Relaxed crystal structures

CdGa4As4S (R3m), relaxed in HSE06:
{"group": "R3m", "cell": {"a": 4.032, "c": 49.834}, "sites": [["Cd", "3a", 0, 0, 0], ["Ga", "3a", 0, 0, 0.1999], ["Ga", "3a", 0, 0, 0.4017], ["Ga", "3a", 0, 0, 0.5987], ["Ga", "3a", 0, 0, 0.8007], ["As", "3a", 0, 0, 0.0521], ["As", "3a", 0, 0, 0.2495], ["As", "3a", 0, 0, 0.4513], ["As", "3a", 0, 0, 0.8504], ["S", "3a", 0, 0, 0.645]]}

ZnInAsTe (Pmm2), relaxed in HSE06:
{"group": "Pmm2", "cell": {"a": 4.325, "b": 4.317, "c": 6.165}, "sites": [["Zn", "1a", 0, 0, 0], ["As", "1b", 0, 0.5, 0.1955], ["In", "1d", 0.5, 0.5, 0.4346], ["Te", "1c", 0.5, 0, 0.7342]]}
